Relaxed structures from a DFT study of HF adsorbed on hydroxylated monoclinic ZrO2(001), with 7.5 bridging OH per nm²

They can include metastable forms and reference structures, such as a clean host or a free molecule. Learned potentials proposed many of the starting structures, and made any amorphous part.

A slab (FH17O72Zr32), relaxed in r2SCAN+rVV10 with the first 36 atoms held:
122
Lattice="10.2553 0 0 0 10.4642 0 0 0 29" pbc="T T F"
H 3.344 1.965 5.001
H 8.471 1.965 5.001
H 3.344 7.197 5
H 8.47 7.197 5.002
O 3.894 1.322 5.456
O 9.021 1.323 5.457
O 3.893 6.554 5.456
O 9.021 6.554 5.457
H 0.603 0.282 5.557
H 5.73 0.278 5.562
H 0.602 5.511 5.561
H 5.73 5.51 5.561
O 4.349 3.903 5.783
O 9.478 3.904 5.783
O 4.349 9.136 5.783
O 9.477 9.136 5.783
O 1.222 0.825 6.076
O 6.349 0.824 6.078
O 1.222 6.057 6.077
O 6.349 6.056 6.077
Zr 3.026 5.014 6.702
Zr 8.153 5.014 6.702
Zr 3.026 10.246 6.702
Zr 8.154 10.246 6.702
Zr 5.121 2.435 6.93
Zr 10.249 2.435 6.93
Zr 5.122 7.667 6.93
Zr 10.249 7.667 6.93
O 1.74 3.493 7.247
O 6.868 3.492 7.246
O 1.74 8.725 7.247
O 6.868 8.724 7.247
O 3.649 1.244 8.036
O 8.777 1.244 8.037
O 3.649 6.476 8.036
O 8.777 6.476 8.037
O 4.068 3.922 8.334
O 9.196 3.922 8.332
O 4.066 9.155 8.345
O 9.199 9.158 8.344
O 5.993 1.629 8.834
O 0.862 6.872 8.843
O 5.996 6.864 8.825
O 0.861 1.637 8.854
Zr 2.498 2.801 9.239
Zr 7.625 2.794 9.234
Zr 7.622 8.031 9.236
Zr 2.49 8.041 9.251
Zr 4.758 0.225 9.674
Zr 9.9 0.218 9.693
Zr 4.751 5.463 9.668
Zr 9.888 5.45 9.663
O 1.307 4.275 9.992
O 6.427 4.271 9.986
O 1.319 9.517 10.017
O 6.436 9.51 9.997
O 3.184 1.335 10.641
O 8.317 1.334 10.644
O 3.18 6.573 10.632
O 8.322 6.566 10.611
O 3.651 3.881 10.912
O 8.778 3.873 10.905
O 3.668 9.123 10.946
O 8.785 9.11 10.93
O 5.548 0.952 11.537
O 5.546 6.198 11.515
O 0.396 0.913 11.605
O 0.405 6.155 11.553
Zr 7.218 5.017 11.836
Zr 2.089 4.987 11.873
Zr 2.126 10.234 11.934
Zr 7.206 10.22 11.874
Zr 4.317 2.4 12.31
Zr 9.45 2.413 12.312
Zr 4.341 7.657 12.325
Zr 9.513 7.657 12.298
O 0.83 3.561 12.691
O 5.952 3.623 12.703
O 0.918 8.773 12.686
O 6.026 8.775 12.688
O 2.764 6.531 13.223
O 7.937 6.524 13.191
O 2.759 1.322 13.255
O 7.849 1.287 13.273
O 3.178 3.98 13.481
O 8.304 3.991 13.458
O 8.373 9.207 13.512
O 3.256 9.23 13.578
O 5.099 1.746 14.235
O 5.139 6.86 14.235
O 10.231 6.994 14.316
O 10.098 1.788 14.358
Zr 6.777 2.86 14.527
Zr 1.674 2.762 14.607
Zr 6.864 7.939 14.571
Zr 1.757 8.027 14.619
Zr 8.918 0.17 14.848
Zr 3.802 5.415 14.844
Zr 8.979 5.436 14.821
Zr 3.832 0.284 15.093
O 0.53 4.448 15.444
O 5.55 9.359 15.389
O 0.462 9.688 15.35
O 5.636 4.419 15.463
H 1.093 10.361 15.719
O 2.216 1.24 15.763
O 2.499 6.526 15.788
O 7.649 6.517 15.773
O 7.49 1.312 15.894
H 1.163 5.042 15.893
H 6.274 4.999 15.921
O 2.998 3.793 16.027
O 8.109 3.838 15.985
O 8.033 9.145 16.109
O 2.846 9.112 16.155
H 5.889 9.629 16.251
H 6.766 0.981 16.452
H 3.498 3.185 16.581
H 8.585 3.237 16.559
H 3.365 8.469 16.645
H 8.581 8.512 16.581
F 4.84 0.901 16.756

A slab (FH17O72Zr32), relaxed in r2SCAN+rVV10 with the first 36 atoms held:
122
Lattice="10.2553 0 0 0 10.4642 0 0 0 29" pbc="T T F"
H 3.344 1.965 5.001
H 8.471 1.965 5.001
H 3.344 7.197 5
H 8.47 7.197 5.002
O 3.894 1.322 5.456
O 9.021 1.323 5.457
O 3.893 6.554 5.456
O 9.021 6.554 5.457
H 0.603 0.282 5.557
H 5.73 0.278 5.562
H 0.602 5.511 5.561
H 5.73 5.51 5.561
O 4.349 3.903 5.783
O 9.478 3.904 5.783
O 4.349 9.136 5.783
O 9.477 9.136 5.783
O 1.222 0.825 6.076
O 6.349 0.824 6.078
O 1.222 6.057 6.077
O 6.349 6.056 6.077
Zr 3.026 5.014 6.702
Zr 8.153 5.014 6.702
Zr 3.026 10.246 6.702
Zr 8.154 10.246 6.702
Zr 5.121 2.435 6.93
Zr 10.249 2.435 6.93
Zr 5.122 7.667 6.93
Zr 10.249 7.667 6.93
O 1.74 3.493 7.247
O 6.868 3.492 7.246
O 1.74 8.725 7.247
O 6.868 8.724 7.247
O 3.649 1.244 8.036
O 8.777 1.244 8.037
O 3.649 6.476 8.036
O 8.777 6.476 8.037
O 4.065 3.925 8.345
O 9.202 3.925 8.338
O 4.069 9.154 8.333
O 9.197 9.155 8.334
O 0.861 1.638 8.839
O 5.991 1.639 8.838
O 0.867 6.866 8.846
O 5.985 6.87 8.845
Zr 2.489 2.807 9.244
Zr 7.626 2.8 9.236
Zr 2.501 8.032 9.242
Zr 7.624 8.028 9.233
Zr 4.761 0.224 9.668
Zr 9.88 0.224 9.668
Zr 9.902 5.45 9.682
Zr 4.754 5.457 9.682
O 1.32 4.282 10.019
O 6.438 4.286 9.981
O 1.306 9.508 9.987
O 6.438 9.513 9.983
O 3.183 1.34 10.625
O 8.316 1.338 10.622
O 8.322 6.566 10.627
O 3.176 6.57 10.667
O 3.66 3.888 10.94
O 8.793 3.877 10.915
O 3.658 9.108 10.906
O 8.777 9.11 10.913
O 0.411 0.937 11.542
O 5.525 0.929 11.549
O 0.412 6.161 11.58
O 5.53 6.159 11.557
Zr 2.104 10.244 11.844
Zr 2.113 4.999 11.929
Zr 7.213 4.976 11.867
Zr 7.206 10.22 11.867
Zr 4.345 2.43 12.317
Zr 9.489 2.42 12.303
Zr 4.343 7.64 12.33
Zr 9.441 7.637 12.292
O 0.908 3.54 12.686
O 6.024 3.521 12.657
O 0.838 8.822 12.683
O 5.977 8.805 12.685
O 2.77 1.302 13.219
O 7.916 1.277 13.207
O 7.87 6.511 13.212
O 2.741 6.542 13.347
O 8.35 3.96 13.486
O 3.183 9.232 13.459
O 8.323 9.193 13.499
O 3.255 3.995 13.556
O 5.101 1.707 14.297
O 10.225 1.74 14.303
O 5.084 6.988 14.265
O 10.175 7.002 14.28
Zr 1.637 8.081 14.523
Zr 6.87 2.74 14.578
Zr 1.742 2.768 14.605
Zr 6.848 8.003 14.622
Zr 3.818 0.195 14.84
Zr 8.944 0.206 14.844
Zr 8.908 5.436 14.843
Zr 3.874 5.487 15.019
O 5.662 4.355 15.309
O 0.456 4.375 15.375
O 0.546 9.696 15.431
O 5.633 9.631 15.453
O 2.462 1.243 15.782
O 7.623 1.302 15.777
H 1.061 4.994 15.831
O 7.637 6.579 15.785
H 1.178 10.335 15.832
O 2.088 6.461 15.873
H 6.146 4.811 16.018
O 3.018 8.964 15.992
H 6.256 10.19 15.953
O 2.903 3.86 16.096
O 8.05 3.884 16.073
O 8.108 9.132 16.079
H 3.702 8.396 16.37
H 8.605 3.251 16.536
H 8.599 8.47 16.571
H 3.331 3.298 16.744
F 4.444 6.205 16.797
H 2.374 6.652 16.775

A slab (FH17O72Zr32), relaxed in r2SCAN+rVV10 with the first 36 atoms held:
122
Lattice="10.2553 0 0 0 10.4642 0 0 0 29" pbc="T T F"
H 3.344 1.965 5.001
H 8.471 1.965 5.001
H 3.344 7.197 5
H 8.47 7.197 5.002
O 3.894 1.322 5.456
O 9.021 1.323 5.457
O 3.893 6.554 5.456
O 9.021 6.554 5.457
H 0.603 0.282 5.557
H 5.73 0.278 5.562
H 0.602 5.511 5.561
H 5.73 5.51 5.561
O 4.349 3.903 5.783
O 9.478 3.904 5.783
O 4.349 9.136 5.783
O 9.477 9.136 5.783
O 1.222 0.825 6.076
O 6.349 0.824 6.078
O 1.222 6.057 6.077
O 6.349 6.056 6.077
Zr 3.026 5.014 6.702
Zr 8.153 5.014 6.702
Zr 3.026 10.246 6.702
Zr 8.154 10.246 6.702
Zr 5.121 2.435 6.93
Zr 10.249 2.435 6.93
Zr 5.122 7.667 6.93
Zr 10.249 7.667 6.93
O 1.74 3.493 7.247
O 6.868 3.492 7.246
O 1.74 8.725 7.247
O 6.868 8.724 7.247
O 3.649 1.244 8.036
O 8.777 1.244 8.037
O 3.649 6.476 8.036
O 8.777 6.476 8.037
O 4.069 3.925 8.337
O 9.196 3.924 8.338
O 4.066 9.156 8.347
O 9.199 9.157 8.338
O 0.863 1.637 8.842
O 5.987 1.639 8.847
O 0.861 6.872 8.845
O 5.991 6.87 8.84
Zr 2.496 2.801 9.239
Zr 7.624 2.799 9.24
Zr 2.493 8.034 9.246
Zr 7.624 8.033 9.239
Zr 4.758 0.226 9.678
Zr 9.893 0.222 9.677
Zr 4.758 5.458 9.674
Zr 9.885 5.455 9.674
O 1.31 4.282 9.993
O 6.436 4.278 9.994
O 1.317 9.514 10.004
O 6.442 9.519 9.989
O 3.189 1.341 10.625
O 8.319 1.335 10.631
O 3.186 6.572 10.632
O 8.317 6.572 10.624
O 3.659 3.883 10.918
O 8.782 3.879 10.922
O 8.793 9.111 10.919
O 3.658 9.117 10.951
O 0.41 0.926 11.567
O 5.53 0.929 11.571
O 0.403 6.163 11.563
O 5.53 6.162 11.557
Zr 2.09 4.995 11.877
Zr 7.219 4.992 11.874
Zr 2.102 10.231 11.897
Zr 7.215 10.218 11.876
Zr 4.353 2.436 12.304
Zr 9.46 2.411 12.312
Zr 4.342 7.644 12.325
Zr 9.487 7.662 12.304
O 0.861 3.558 12.682
O 6.001 3.569 12.698
O 0.9 8.783 12.695
O 6.012 8.765 12.665
O 2.795 1.303 13.215
O 7.87 1.288 13.226
O 2.755 6.529 13.233
O 7.923 6.519 13.212
O 3.204 3.986 13.492
O 8.339 3.974 13.511
O 8.35 9.204 13.494
O 3.226 9.219 13.588
O 5.063 1.797 14.347
O 10.181 1.757 14.296
O 5.099 6.951 14.298
O 10.222 7.003 14.336
Zr 1.696 2.771 14.585
Zr 6.85 2.794 14.635
Zr 1.699 8.037 14.641
Zr 6.865 7.989 14.581
Zr 8.908 0.22 14.863
Zr 3.832 0.269 14.897
Zr 3.804 5.443 14.856
Zr 8.946 5.445 14.856
O 5.658 9.609 15.316
O 0.513 4.42 15.425
O 5.63 4.432 15.447
O 0.498 9.676 15.425
O 2.315 1.244 15.725
O 7.626 1.359 15.802
O 7.614 6.543 15.778
O 2.529 6.603 15.804
H 1.124 10.352 15.776
H 6.251 5.01 15.928
H 1.123 4.928 15.986
H 6.157 10.043 16.026
O 2.947 3.857 16.057
O 8.089 3.917 16.096
O 8.059 9.12 16.079
O 2.982 9.145 16.257
H 3.496 8.352 16.459
H 3.455 3.256 16.608
H 8.614 3.253 16.551
H 8.587 8.488 16.573
H 3.641 10.139 17.177
F 4.306 0.413 17.278

A slab (FH17O72Zr32), relaxed in r2SCAN+rVV10 with the first 36 atoms held:
122
Lattice="10.2553 0 0 0 10.4642 0 0 0 29" pbc="T T F"
H 3.344 1.965 5.001
H 8.471 1.965 5.001
H 3.344 7.197 5
H 8.47 7.197 5.002
O 3.894 1.322 5.456
O 9.021 1.323 5.457
O 3.893 6.554 5.456
O 9.021 6.554 5.457
H 0.603 0.282 5.557
H 5.73 0.278 5.562
H 0.602 5.511 5.561
H 5.73 5.51 5.561
O 4.349 3.903 5.783
O 9.478 3.904 5.783
O 4.349 9.136 5.783
O 9.477 9.136 5.783
O 1.222 0.825 6.076
O 6.349 0.824 6.078
O 1.222 6.057 6.077
O 6.349 6.056 6.077
Zr 3.026 5.014 6.702
Zr 8.153 5.014 6.702
Zr 3.026 10.246 6.702
Zr 8.154 10.246 6.702
Zr 5.121 2.435 6.93
Zr 10.249 2.435 6.93
Zr 5.122 7.667 6.93
Zr 10.249 7.667 6.93
O 1.74 3.493 7.247
O 6.868 3.492 7.246
O 1.74 8.725 7.247
O 6.868 8.724 7.247
O 3.649 1.244 8.036
O 8.777 1.244 8.037
O 3.649 6.476 8.036
O 8.777 6.476 8.037
O 4.069 3.924 8.339
O 9.195 3.925 8.341
O 4.068 9.157 8.34
O 9.196 9.156 8.339
O 0.865 1.632 8.839
O 5.989 1.637 8.843
O 0.864 6.865 8.84
O 5.991 6.867 8.841
Zr 2.496 2.799 9.24
Zr 7.622 2.8 9.242
Zr 2.496 8.03 9.241
Zr 7.624 8.032 9.242
Zr 4.757 0.224 9.675
Zr 9.886 0.225 9.676
Zr 4.761 5.454 9.675
Zr 9.884 5.458 9.676
O 1.305 4.275 10.001
O 6.438 4.276 10.003
O 1.303 9.502 10.005
O 6.436 9.511 9.997
O 3.188 1.337 10.625
O 8.314 1.337 10.63
O 3.19 6.566 10.627
O 8.316 6.569 10.627
O 3.658 3.879 10.922
O 8.786 3.88 10.93
O 3.655 9.111 10.923
O 8.787 9.113 10.923
O 0.406 0.939 11.559
O 5.532 0.935 11.564
O 0.411 6.176 11.559
O 5.537 6.165 11.559
Zr 2.087 4.99 11.874
Zr 7.225 4.997 11.884
Zr 2.089 10.225 11.878
Zr 7.218 10.226 11.877
Zr 4.35 2.425 12.313
Zr 9.469 2.42 12.317
Zr 4.35 7.652 12.309
Zr 9.483 7.663 12.318
O 0.864 3.561 12.698
O 5.996 3.572 12.706
O 0.866 8.818 12.725
O 5.996 8.796 12.688
O 2.775 1.294 13.217
O 7.883 1.304 13.228
O 2.761 6.532 13.222
O 7.91 6.536 13.223
O 3.204 3.978 13.494
O 8.342 3.991 13.519
O 3.214 9.207 13.508
O 8.333 9.221 13.5
O 10.206 1.736 14.32
O 5.069 1.769 14.34
O 5.081 6.979 14.305
O 10.217 6.997 14.322
Zr 1.713 2.773 14.606
Zr 6.843 2.794 14.626
Zr 1.746 7.972 14.619
Zr 6.846 8.006 14.607
Zr 3.809 0.208 14.856
Zr 8.904 0.223 14.868
Zr 3.825 5.427 14.851
Zr 8.94 5.462 14.882
O 0.514 4.413 15.431
O 5.627 9.647 15.427
O 5.643 4.43 15.452
O 0.497 9.7 15.531
O 2.423 1.27 15.769
O 7.585 1.326 15.797
O 2.51 6.527 15.782
O 7.558 6.529 15.775
H 1.161 10.365 15.828
H 6.267 5.022 15.915
H 6.244 10.194 15.946
H 1.12 4.958 15.965
O 2.965 3.853 16.063
O 8.092 3.895 16.091
O 2.954 9.106 16.074
O 8.076 9.108 16.059
H 3.485 3.23 16.575
H 8.624 3.258 16.573
H 3.471 8.473 16.578
H 8.553 8.492 16.633
H 0.248 8.747 16.698
F 0.051 7.962 17.244

A slab (FH17O72Zr32), relaxed in r2SCAN+rVV10 with the first 36 atoms held:
122
Lattice="10.2553 0 0 0 10.4642 0 0 0 29" pbc="T T F"
H 3.344 1.965 5.001
H 8.471 1.965 5.001
H 3.344 7.197 5
H 8.47 7.197 5.002
O 3.894 1.322 5.456
O 9.021 1.323 5.457
O 3.893 6.554 5.456
O 9.021 6.554 5.457
H 0.603 0.282 5.557
H 5.73 0.278 5.562
H 0.602 5.511 5.561
H 5.73 5.51 5.561
O 4.349 3.903 5.783
O 9.478 3.904 5.783
O 4.349 9.136 5.783
O 9.477 9.136 5.783
O 1.222 0.825 6.076
O 6.349 0.824 6.078
O 1.222 6.057 6.077
O 6.349 6.056 6.077
Zr 3.026 5.014 6.702
Zr 8.153 5.014 6.702
Zr 3.026 10.246 6.702
Zr 8.154 10.246 6.702
Zr 5.121 2.435 6.93
Zr 10.249 2.435 6.93
Zr 5.122 7.667 6.93
Zr 10.249 7.667 6.93
O 1.74 3.493 7.247
O 6.868 3.492 7.246
O 1.74 8.725 7.247
O 6.868 8.724 7.247
O 3.649 1.244 8.036
O 8.777 1.244 8.037
O 3.649 6.476 8.036
O 8.777 6.476 8.037
O 4.067 3.924 8.341
O 9.196 3.923 8.339
O 4.066 9.156 8.345
O 9.196 9.156 8.34
O 0.867 1.629 8.836
O 5.991 1.635 8.841
O 0.867 6.863 8.834
O 5.991 6.868 8.839
Zr 2.495 2.799 9.241
Zr 7.623 2.8 9.241
Zr 2.493 8.031 9.243
Zr 7.622 8.033 9.241
Zr 4.758 0.226 9.677
Zr 9.887 0.225 9.675
Zr 4.758 5.459 9.675
Zr 9.888 5.457 9.673
O 1.305 4.271 10.002
O 6.437 4.28 9.996
O 1.304 9.502 10.009
O 6.434 9.508 10
O 3.189 1.34 10.628
O 8.319 1.337 10.627
O 3.19 6.573 10.628
O 8.318 6.57 10.627
O 3.657 3.886 10.928
O 8.787 3.881 10.927
O 3.654 9.118 10.943
O 8.784 9.113 10.927
O 0.418 6.184 11.544
O 0.417 0.948 11.551
O 5.539 0.941 11.555
O 5.536 6.174 11.558
Zr 2.089 4.992 11.882
Zr 7.218 4.994 11.876
Zr 2.088 10.225 11.888
Zr 7.218 10.225 11.879
Zr 4.35 2.426 12.309
Zr 9.481 2.422 12.315
Zr 9.472 7.648 12.31
Zr 4.348 7.653 12.322
O 0.862 3.581 12.71
O 5.998 3.571 12.689
O 0.849 8.824 12.72
O 5.989 8.807 12.701
O 2.771 1.292 13.222
O 7.904 1.294 13.22
O 2.767 6.522 13.222
O 7.896 6.528 13.22
O 3.212 3.972 13.52
O 8.339 3.977 13.512
O 8.336 9.206 13.516
O 3.201 9.198 13.552
O 5.1 1.75 14.296
O 10.229 1.735 14.313
O 10.235 6.942 14.281
O 5.09 6.983 14.319
Zr 1.72 2.787 14.628
Zr 6.849 2.789 14.611
Zr 1.692 8.027 14.619
Zr 6.847 8.02 14.616
Zr 8.928 0.223 14.864
Zr 3.814 0.251 14.858
Zr 8.932 5.449 14.863
Zr 3.797 5.465 14.863
O 5.615 4.413 15.427
O 5.607 9.636 15.436
O 0.482 4.394 15.46
O 0.441 9.568 15.454
O 7.617 1.345 15.784
O 2.561 1.392 15.801
O 2.515 6.628 15.793
O 7.63 6.58 15.789
H 1.083 4.879 16.048
H 6.223 4.936 15.977
H 6.214 10.135 16.01
O 8.053 3.917 16.096
O 2.918 3.958 16.112
O 8.028 9.161 16.109
O 2.969 9.184 16.2
H 0.719 9.813 16.362
H 3.56 8.484 16.498
H 3.433 3.304 16.592
H 8.577 3.272 16.578
H 8.55 8.514 16.59
H 2.163 9.664 17.344
F 1.409 9.931 17.92
